Relaxed structures: P63/mmc Ti3AlC2(0001) on Fm-3m Cu(110)

7 cells of Ti3AlC2(0001) on 6 of Cu(110), with [1-100] along [1-10]; the film is strained by −0.2% and −5.0% in the plane and +1.6% along its normal. The learned potential PET-MAD placed the film on the substrate, for up to three pairs of terminations. DFT then relaxed up to 6 Å on each side of the interface, with the rest of the substrate held and the rest of the film rigid, and the same atoms of each slab alone.

The interface (14 Al, 28 C, 60 Cu and 42 Ti atoms), relaxed in r2SCAN+rVV10:
144
Lattice="-5.0479 0 0 -2.5239 -10.7081 0 0 0 43.2" pbc="T T F"
Cu -6.306 -8.925 6.781
Cu -3.782 -8.925 6.781
Cu -6.306 -5.356 6.781
Cu -3.782 -5.356 6.781
Cu -3.782 -1.787 6.781
Cu -1.258 -1.787 6.781
Cu -5.044 -7.141 7.916
Cu -2.52 -7.141 7.916
Cu -5.044 -3.571 7.916
Cu -2.52 -3.571 7.916
Cu -5.044 -0.002 7.916
Cu -2.52 -0.002 7.916
Cu -6.305 -8.923 9.213
Cu -3.781 -8.923 9.213
Cu -6.305 -5.354 9.213
Cu -3.781 -5.354 9.213
Cu -3.781 -1.784 9.213
Cu -1.257 -1.784 9.213
Cu -5.046 -7.139 10.448
Cu -2.523 -7.139 10.448
Cu -5.046 -3.57 10.448
Cu -2.523 -3.57 10.448
Cu -5.046 0 10.448
Cu -2.523 0 10.448
Cu -6.31 -8.924 11.687
Cu -3.786 -8.924 11.687
Cu -3.786 -5.354 11.687
Cu -1.262 -5.354 11.687
Cu -3.786 -1.785 11.687
Cu -1.262 -1.785 11.687
Cu -5.049 -7.14 12.944
Cu -2.514 -7.138 12.941
Cu -5.045 -3.568 12.942
Cu -2.517 -3.569 12.942
Cu -5.041 0.001 12.941
Cu -2.523 -0.003 12.944
Cu -6.299 -8.926 14.23
Cu -3.777 -8.924 14.204
Cu -6.298 -5.352 14.229
Cu -3.776 -5.354 14.203
Cu -3.776 -1.786 14.219
Cu -1.252 -1.783 14.219
Cu -5.028 -7.138 15.443
Cu -2.512 -7.141 15.43
Cu -5.031 -3.568 15.442
Cu -2.511 -3.569 15.434
Cu -5.036 -0.002 15.436
Cu -2.507 0.001 15.442
Cu -3.76 -8.934 16.734
Cu -3.759 -5.344 16.729
Cu -6.293 -8.905 16.795
Cu -6.293 -5.372 16.79
Cu -3.763 -1.757 16.77
Cu -1.241 -1.815 16.77
Cu -5.002 -10.682 17.899
Cu -4.984 -7.138 17.907
Cu -2.54 -7.135 17.888
Cu -5 -3.6 17.9
Cu -2.518 -3.558 17.887
Cu -5.042 -0.015 17.89
Ti -3.816 -8.679 19.892
Ti -3.815 -5.599 19.891
Ti -6.338 -10.191 20.015
Ti -6.336 -7.141 20.037
Ti -1.292 -4.091 20.015
Ti -3.818 -2.533 19.951
Ti -1.296 -1.037 19.954
C -3.003 -10.201 21.066
C -5.5 -8.67 21.068
C -3.008 -7.14 21.061
C -5.501 -5.61 21.067
C -3.004 -4.079 21.066
C -5.514 -2.551 21.07
C -2.989 -1.021 21.072
Ti -4.673 -10.198 22.371
Ti -2.163 -8.669 22.372
Ti -4.669 -7.139 22.368
Ti -2.163 -5.611 22.372
Ti -4.674 -4.08 22.37
Ti -2.158 -2.551 22.373
Ti -4.682 -1.021 22.372
C -6.365 -10.198 23.672
C -3.842 -8.669 23.669
C -6.365 -7.139 23.672
C -3.841 -5.61 23.669
C -1.317 -4.081 23.672
C -3.841 -2.55 23.672
C -1.318 -1.021 23.672
Ti -3.015 -10.198 24.772
Ti -5.539 -8.668 24.772
Ti -3.015 -7.139 24.772
Ti -5.539 -5.609 24.772
Ti -3.015 -4.079 24.772
Ti -5.538 -2.55 24.772
Ti -3.015 -1.02 24.772
Al -4.706 -10.198 27.073
Al -2.182 -8.668 27.073
Al -4.706 -7.138 27.073
Al -2.182 -5.609 27.073
Al -4.706 -4.079 27.073
Al -2.182 -2.549 27.073
Al -4.706 -1.02 27.073
Ti -3.015 -10.199 29.372
Ti -5.54 -8.669 29.372
Ti -3.015 -7.139 29.372
Ti -5.54 -5.609 29.372
Ti -3.015 -4.08 29.372
Ti -5.54 -2.55 29.372
Ti -3.015 -1.02 29.372
C -6.369 -10.2 30.485
C -3.845 -8.67 30.485
C -6.369 -7.14 30.485
C -3.845 -5.61 30.485
C -1.321 -4.081 30.485
C -3.845 -2.551 30.485
C -1.321 -1.021 30.485
Ti -4.681 -10.2 31.789
Ti -2.157 -8.671 31.789
Ti -4.681 -7.141 31.789
Ti -2.157 -5.611 31.789
Ti -4.681 -4.082 31.789
Ti -2.157 -2.552 31.789
Ti -4.681 -1.022 31.789
C -2.994 -10.201 33.088
C -5.518 -8.671 33.088
C -2.994 -7.141 33.088
C -5.518 -5.612 33.088
C -2.994 -4.082 33.088
C -5.518 -2.552 33.088
C -2.994 -1.023 33.088
Ti -6.348 -10.201 34.203
Ti -3.824 -8.671 34.203
Ti -6.348 -7.141 34.203
Ti -3.824 -5.611 34.203
Ti -1.3 -4.082 34.203
Ti -3.824 -2.552 34.203
Ti -1.3 -1.022 34.203
Al -4.623 -10.196 36.466
Al -2.099 -8.667 36.466
Al -4.623 -7.137 36.466
Al -2.099 -5.607 36.466
Al -4.623 -4.077 36.466
Al -2.099 -2.548 36.466
Al -4.623 -1.018 36.466

The strained slab of P63/mmc Ti3AlC2(0001) alone (14 Al, 28 C and 42 Ti atoms), relaxed in r2SCAN+rVV10:
84
Lattice="-5.0479 0 0 -2.5239 -10.7081 0 0 0 30.24" pbc="T T F"
Ti -6.338 -10.201 6.901
Ti -3.814 -8.672 6.901
Ti -6.338 -7.142 6.901
Ti -3.814 -5.612 6.901
Ti -1.29 -4.083 6.901
Ti -3.814 -2.553 6.901
Ti -1.29 -1.023 6.901
C -2.987 -10.2 7.969
C -5.511 -8.671 7.969
C -2.987 -7.141 7.969
C -5.511 -5.611 7.969
C -2.987 -4.081 7.969
C -5.511 -2.552 7.969
C -2.987 -1.022 7.969
Ti -4.674 -10.2 9.297
Ti -2.15 -8.67 9.297
Ti -4.673 -7.141 9.297
Ti -2.15 -5.611 9.297
Ti -4.673 -4.081 9.297
Ti -2.15 -2.551 9.297
Ti -4.673 -1.022 9.297
C -6.361 -10.2 10.592
C -3.837 -8.671 10.592
C -6.361 -7.141 10.592
C -3.837 -5.611 10.592
C -1.313 -4.082 10.592
C -3.837 -2.552 10.592
C -1.313 -1.022 10.592
Ti -3.01 -10.199 11.692
Ti -5.534 -8.67 11.692
Ti -3.01 -7.14 11.692
Ti -5.534 -5.61 11.692
Ti -3.01 -4.08 11.692
Ti -5.534 -2.551 11.692
Ti -3.01 -1.021 11.692
Al -4.701 -10.199 13.992
Al -2.177 -8.669 13.992
Al -4.701 -7.14 13.992
Al -2.177 -5.61 13.992
Al -4.701 -4.08 13.992
Al -2.177 -2.55 13.992
Al -4.701 -1.021 13.992
Ti -3.01 -10.2 16.291
Ti -5.535 -8.67 16.291
Ti -3.01 -7.14 16.291
Ti -5.535 -5.611 16.291
Ti -3.01 -4.081 16.291
Ti -5.535 -2.551 16.291
Ti -3.01 -1.022 16.291
C -6.364 -10.201 17.404
C -3.84 -8.671 17.404
C -6.364 -7.141 17.404
C -3.84 -5.611 17.404
C -1.316 -4.082 17.404
C -3.84 -2.552 17.404
C -1.316 -1.022 17.404
Ti -4.676 -10.202 18.708
Ti -2.152 -8.672 18.708
Ti -4.676 -7.142 18.708
Ti -2.152 -5.612 18.708
Ti -4.676 -4.083 18.708
Ti -2.152 -2.553 18.708
Ti -4.676 -1.023 18.708
C -2.989 -10.202 20.007
C -5.513 -8.672 20.007
C -2.989 -7.143 20.007
C -5.513 -5.613 20.007
C -2.989 -4.083 20.007
C -5.513 -2.554 20.007
C -2.989 -1.024 20.007
Ti -6.343 -10.202 21.123
Ti -3.819 -8.672 21.123
Ti -6.343 -7.143 21.123
Ti -3.819 -5.613 21.123
Ti -1.295 -4.083 21.123
Ti -3.819 -2.553 21.123
Ti -1.295 -1.024 21.123
Al -4.618 -10.198 23.385
Al -2.094 -8.668 23.385
Al -4.618 -7.138 23.385
Al -2.094 -5.608 23.385
Al -4.618 -4.079 23.385
Al -2.094 -2.549 23.385
Al -4.618 -1.019 23.385

The interface (14 Al, 28 C, 60 Cu and 42 Ti atoms), relaxed in r2SCAN+rVV10:
144
Lattice="-5.0479 0 0 -2.5239 -10.7081 0 0 0 43.2" pbc="T T F"
Cu -6.306 -8.925 6.887
Cu -3.782 -8.925 6.887
Cu -6.306 -5.356 6.887
Cu -3.782 -5.356 6.887
Cu -3.782 -1.787 6.887
Cu -1.258 -1.787 6.887
Cu -5.044 -7.141 8.022
Cu -2.52 -7.141 8.022
Cu -5.044 -3.571 8.022
Cu -2.52 -3.571 8.022
Cu -5.044 -0.002 8.022
Cu -2.52 -0.002 8.022
Cu -6.305 -8.923 9.32
Cu -3.781 -8.923 9.32
Cu -6.305 -5.354 9.32
Cu -3.781 -5.354 9.32
Cu -3.781 -1.784 9.32
Cu -1.257 -1.784 9.32
Cu -5.046 -7.139 10.555
Cu -2.523 -7.139 10.555
Cu -5.046 -3.57 10.555
Cu -2.523 -3.57 10.555
Cu -5.046 0 10.555
Cu -2.523 0 10.555
Cu -6.31 -8.924 11.793
Cu -3.786 -8.924 11.793
Cu -3.786 -5.354 11.793
Cu -1.262 -5.354 11.793
Cu -3.786 -1.785 11.793
Cu -1.262 -1.785 11.793
Cu -5.047 -7.139 13.047
Cu -2.522 -0.001 13.049
Cu -2.525 -7.138 13.055
Cu -5.048 -3.568 13.052
Cu -2.524 -3.57 13.055
Cu 0 0 13.056
Cu -6.312 -8.924 14.313
Cu -3.778 -8.926 14.319
Cu -1.265 -5.354 14.314
Cu -3.781 -5.348 14.32
Cu -3.785 -1.78 14.317
Cu -1.26 -1.79 14.319
Cu -5.039 -10.707 15.536
Cu -5.038 -7.137 15.524
Cu -5.043 -3.571 15.547
Cu -2.53 -7.136 15.568
Cu -2.526 -3.557 15.563
Cu -0.005 -0.015 15.568
Cu -6.312 -8.931 16.809
Cu -6.305 -5.343 16.821
Cu -3.784 -8.925 16.873
Cu -3.781 -5.348 16.872
Cu -3.775 -1.788 16.851
Cu -1.252 -1.787 16.866
Cu -5.089 -7.137 17.96
Cu -5.024 -3.534 18.025
Cu -2.531 -0.021 17.993
Cu -7.532 -10.675 18.068
Cu -2.49 -7.144 18.058
Cu -2.479 -3.611 18.065
Al -6.327 -8.839 19.613
Al -6.311 -5.54 19.631
Al -3.763 -1.339 19.737
Al -1.25 -2.439 19.833
Al -3.877 -10.188 19.982
Al -3.921 -7.25 20.002
Al -3.832 -4.312 19.951
Ti -7.162 -10.288 22.097
Ti -4.67 -8.757 22.143
Ti -2.112 -7.222 22.083
Ti -4.667 -5.689 22.141
Ti -2.115 -4.161 22.11
Ti -4.65 -2.631 22.129
Ti -2.134 -1.111 22.132
C -5.485 -10.289 23.235
C -2.948 -8.754 23.206
C -5.487 -7.223 23.234
C -2.95 -5.697 23.211
C -5.481 -4.159 23.237
C -2.954 -2.64 23.231
C -0.429 -1.101 23.223
Ti -3.79 -10.284 24.525
Ti -6.319 -8.754 24.523
Ti -3.789 -7.225 24.522
Ti -6.318 -5.696 24.524
Ti -3.79 -4.166 24.526
Ti -1.268 -2.636 24.528
Ti -3.792 -1.105 24.527
C -7.153 -10.285 25.824
C -4.629 -8.755 25.824
C -2.105 -7.226 25.824
C -4.629 -5.696 25.824
C -2.105 -4.166 25.824
C -4.629 -2.636 25.824
C -2.105 -1.107 25.824
Ti -5.459 -10.284 26.935
Ti -2.935 -8.755 26.935
Ti -5.459 -7.225 26.935
Ti -2.935 -5.695 26.935
Ti -5.459 -4.165 26.935
Ti -2.935 -2.635 26.935
Ti -0.411 -1.106 26.935
Al -3.764 -10.283 29.236
Al -6.288 -8.753 29.236
Al -3.764 -7.224 29.236
Al -6.288 -5.694 29.236
Al -3.764 -4.164 29.236
Al -1.24 -2.634 29.236
Al -3.764 -1.105 29.236
Ti -5.456 -10.281 31.536
Ti -2.933 -8.752 31.536
Ti -5.456 -7.222 31.536
Ti -2.933 -5.692 31.536
Ti -5.456 -4.163 31.536
Ti -2.933 -2.633 31.536
Ti -0.408 -1.103 31.536
C -7.152 -10.281 32.643
C -4.628 -8.752 32.643
C -2.104 -7.222 32.643
C -4.628 -5.692 32.643
C -2.104 -4.162 32.643
C -4.628 -2.633 32.643
C -2.104 -1.103 32.643
Ti -3.795 -10.28 33.941
Ti -6.319 -8.75 33.941
Ti -3.795 -7.22 33.941
Ti -6.319 -5.691 33.941
Ti -3.795 -4.161 33.941
Ti -1.271 -2.631 33.941
Ti -3.795 -1.101 33.941
C -5.485 -10.283 35.272
C -2.961 -8.753 35.272
C -5.485 -7.224 35.272
C -2.961 -5.694 35.272
C -5.485 -4.164 35.272
C -2.961 -2.634 35.272
C -0.437 -1.105 35.272
Ti -7.183 -10.282 36.371
Ti -4.659 -8.752 36.371
Ti -2.135 -7.223 36.371
Ti -4.659 -5.693 36.371
Ti -2.135 -4.163 36.371
Ti -4.659 -2.634 36.371
Ti -2.135 -1.104 36.371

The strained slab of P63/mmc Ti3AlC2(0001) alone (14 Al, 28 C and 42 Ti atoms), relaxed in r2SCAN+rVV10:
84
Lattice="-5.0479 0 0 -2.5239 -10.7081 0 0 0 30.24" pbc="T T F"
Al -3.825 -10.284 6.866
Al -6.348 -8.755 6.866
Al -3.825 -7.225 6.866
Al -6.348 -5.695 6.866
Al -3.825 -4.165 6.866
Al -1.301 -2.636 6.866
Al -3.825 -1.106 6.866
Ti -7.161 -10.281 9.13
Ti -4.637 -8.752 9.13
Ti -2.113 -7.222 9.13
Ti -4.637 -5.692 9.13
Ti -2.113 -4.162 9.13
Ti -4.637 -2.633 9.13
Ti -2.113 -1.103 9.13
C -5.468 -10.283 10.243
C -2.944 -8.753 10.243
C -5.468 -7.223 10.243
C -2.944 -5.694 10.243
C -5.468 -4.164 10.243
C -2.944 -2.634 10.243
C -0.42 -1.105 10.243
Ti -3.78 -10.284 11.537
Ti -6.304 -8.754 11.537
Ti -3.78 -7.224 11.537
Ti -6.304 -5.694 11.537
Ti -3.78 -4.165 11.537
Ti -1.256 -2.635 11.537
Ti -3.78 -1.105 11.537
C -7.142 -10.284 12.838
C -4.618 -8.755 12.838
C -2.094 -7.225 12.838
C -4.618 -5.695 12.838
C -2.094 -4.165 12.838
C -4.618 -2.636 12.838
C -2.094 -1.106 12.838
Ti -5.447 -10.283 13.949
Ti -2.923 -8.754 13.949
Ti -5.447 -7.224 13.949
Ti -2.923 -5.694 13.949
Ti -5.447 -4.164 13.949
Ti -2.923 -2.635 13.949
Ti -0.399 -1.105 13.949
Al -3.752 -10.282 16.25
Al -6.276 -8.752 16.25
Al -3.752 -7.223 16.25
Al -6.276 -5.693 16.25
Al -3.752 -4.163 16.25
Al -1.228 -2.634 16.25
Al -3.752 -1.104 16.25
Ti -5.445 -10.281 18.55
Ti -2.921 -8.751 18.55
Ti -5.445 -7.221 18.55
Ti -2.921 -5.691 18.55
Ti -5.445 -4.162 18.55
Ti -2.921 -2.632 18.55
Ti -0.397 -1.102 18.55
C -7.14 -10.281 19.656
C -4.616 -8.751 19.656
C -2.092 -7.221 19.656
C -4.616 -5.691 19.656
C -2.092 -4.162 19.656
C -4.616 -2.632 19.656
C -2.092 -1.102 19.656
Ti -3.783 -10.279 20.955
Ti -6.307 -8.749 20.955
Ti -3.783 -7.22 20.955
Ti -6.307 -5.69 20.955
Ti -3.783 -4.16 20.955
Ti -1.259 -2.63 20.955
Ti -3.783 -1.101 20.955
C -5.474 -10.282 22.286
C -2.95 -8.753 22.286
C -5.474 -7.223 22.286
C -2.95 -5.693 22.286
C -5.474 -4.163 22.286
C -2.95 -2.634 22.286
C -0.426 -1.104 22.286
Ti -7.171 -10.281 23.385
Ti -4.647 -8.752 23.385
Ti -2.123 -7.222 23.385
Ti -4.647 -5.692 23.385
Ti -2.123 -4.162 23.385
Ti -4.647 -2.633 23.385
Ti -2.123 -1.103 23.385
